Relaxed structures from a DFT study of N at the Σ5 (310)[001] symmetric tilt grain boundary in fcc Cu

They can include metastable forms and reference structures, such as a clean host or a free molecule. Learned potentials proposed many of the starting structures, and made any amorphous part.

A bicrystal and its third vector (Cu160N), relaxed in r2SCAN:
161
Lattice="7.1513 5.6536 -0.0035 -7.1513 5.6536 -0.0034 -0.0001 -0.0142 23.2299" pbc="T T T"
Cu 0.903 0.905 0
Cu -4.468 4.714 0.004
Cu -0.897 4.717 0.006
Cu 2.684 4.719 0.001
Cu -2.687 6.558 0
Cu 0.892 6.552 0
Cu 4.475 6.552 0
Cu -0.888 10.37 0.002
Cu -2.682 3.131 1.147
Cu 0.896 3.138 1.146
Cu -2.681 8.791 1.146
Cu 0.898 8.785 1.144
Cu -0.888 1.407 1.557
Cu -4.468 7.065 1.559
Cu -0.896 7.061 1.553
Cu 2.684 7.058 1.55
Cu -6.253 5.358 2.095
Cu -2.683 5.358 2.095
Cu 0.893 5.361 2.093
Cu 4.474 5.361 2.096
Cu -4.468 3.697 2.701
Cu -0.895 3.699 2.696
Cu 2.684 3.702 2.696
Cu -0.889 9.353 2.692
Cu 0.896 1.959 3.279
Cu -2.68 7.612 3.279
Cu 0.895 7.611 3.277
Cu 4.472 7.611 3.277
Cu -4.468 5.935 3.815
Cu -0.897 5.936 3.811
Cu 2.684 5.936 3.811
Cu 6.264 5.936 3.811
Cu -2.682 4.24 4.381
Cu 0.892 4.243 4.367
Cu 4.475 4.243 4.371
Cu 0.898 9.893 4.378
Cu -0.895 2.541 4.956
Cu 2.684 2.546 4.956
Cu -0.89 8.195 4.953
Cu 2.684 8.191 4.959
Cu 0.897 0.841 5.519
Cu -2.682 6.495 5.519
Cu 0.89 6.496 5.514
Cu 4.477 6.496 5.514
Cu -4.468 4.799 6.077
Cu -0.9 4.806 6.072
Cu 2.684 4.816 6.059
Cu -0.884 10.459 6.068
Cu -2.682 3.101 6.648
Cu 0.892 3.115 6.619
Cu -2.676 8.768 6.62
Cu 0.898 8.754 6.644
Cu -0.889 1.404 7.218
Cu -4.468 7.057 7.211
Cu -0.895 7.058 7.215
Cu 2.684 7.059 7.221
Cu -6.248 5.365 7.786
Cu -2.687 5.365 7.786
Cu 0.887 5.372 7.763
Cu 4.48 5.372 7.766
Cu -4.468 3.691 8.337
Cu -0.894 3.692 8.319
Cu 2.684 3.711 8.283
Cu -0.89 9.345 8.315
Cu 0.887 1.975 8.856
Cu -2.671 7.629 8.857
Cu 0.889 7.586 8.906
Cu 4.479 7.586 8.907
Cu -4.467 5.949 9.5
Cu -0.914 5.938 9.515
Cu 2.684 5.937 9.491
Cu 6.281 5.938 9.515
Cu -2.668 4.2 10.042
Cu 0.897 4.276 10.022
Cu 4.47 4.276 10.026
Cu 0.884 9.854 10.039
Cu 2.683 2.603 10.402
Cu -0.874 2.508 10.464
Cu 2.684 8.135 10.469
Cu -0.909 8.162 10.461
N -4.468 6.656 11.507
Cu -4.467 4.672 11.625
Cu -0.866 4.697 11.621
Cu 2.684 4.795 11.615
Cu 0.855 6.577 11.607
Cu 4.513 6.577 11.606
Cu -0.918 10.35 11.618
Cu 0.731 0.875 11.706
Cu -2.515 6.529 11.703
Cu -0.908 2.497 12.78
Cu 2.684 2.521 12.782
Cu 2.684 8.13 12.764
Cu -0.876 8.151 12.776
Cu -2.67 4.197 13.207
Cu 0.909 4.227 13.194
Cu 4.459 4.227 13.198
Cu 0.886 9.851 13.203
Cu -0.884 5.914 13.723
Cu 2.684 5.918 13.739
Cu 6.251 5.914 13.723
Cu -4.468 5.903 13.764
Cu 0.884 1.931 14.347
Cu -2.668 7.585 14.347
Cu 0.901 7.571 14.339
Cu 4.466 7.571 14.339
Cu -4.468 3.662 14.916
Cu -0.889 3.666 14.922
Cu 2.684 3.66 14.915
Cu -0.895 9.319 14.919
Cu -6.259 5.34 15.461
Cu -2.677 5.34 15.461
Cu 0.897 5.339 15.46
Cu 4.471 5.339 15.464
Cu -0.894 1.378 16.02
Cu -4.468 7.033 16.013
Cu -0.89 7.032 16.016
Cu 2.684 7.031 16.02
Cu -2.68 3.078 16.597
Cu 0.894 3.08 16.6
Cu -2.678 8.733 16.6
Cu 0.896 8.731 16.594
Cu -4.468 4.777 17.166
Cu -0.893 4.779 17.166
Cu 2.684 4.778 17.158
Cu -0.892 10.433 17.162
Cu 0.895 0.814 17.714
Cu -2.679 6.467 17.714
Cu 0.893 6.467 17.716
Cu 4.474 6.467 17.716
Cu -0.893 2.514 18.281
Cu 2.684 2.516 18.273
Cu -0.891 8.167 18.278
Cu 2.684 8.167 18.275
Cu -2.679 4.214 18.859
Cu 0.895 4.213 18.859
Cu 4.472 4.213 18.862
Cu 0.895 9.867 18.855
Cu -4.468 5.908 19.411
Cu -0.894 5.907 19.419
Cu 2.684 5.905 19.414
Cu 6.261 5.907 19.419
Cu 0.896 1.93 19.953
Cu -2.68 7.584 19.953
Cu 0.895 7.584 19.953
Cu 4.472 7.584 19.953
Cu -4.468 3.671 20.537
Cu -0.893 3.672 20.543
Cu 2.683 3.672 20.532
Cu -0.892 9.325 20.539
Cu -6.254 5.331 21.143
Cu -2.681 5.331 21.143
Cu 0.894 5.333 21.136
Cu 4.473 5.333 21.14
Cu -0.889 1.38 21.681
Cu -4.468 7.036 21.666
Cu -0.896 7.033 21.677
Cu 2.683 7.03 21.678
Cu -2.681 3.104 22.089
Cu 0.898 3.11 22.085
Cu -2.682 8.763 22.086
Cu 0.896 8.758 22.086
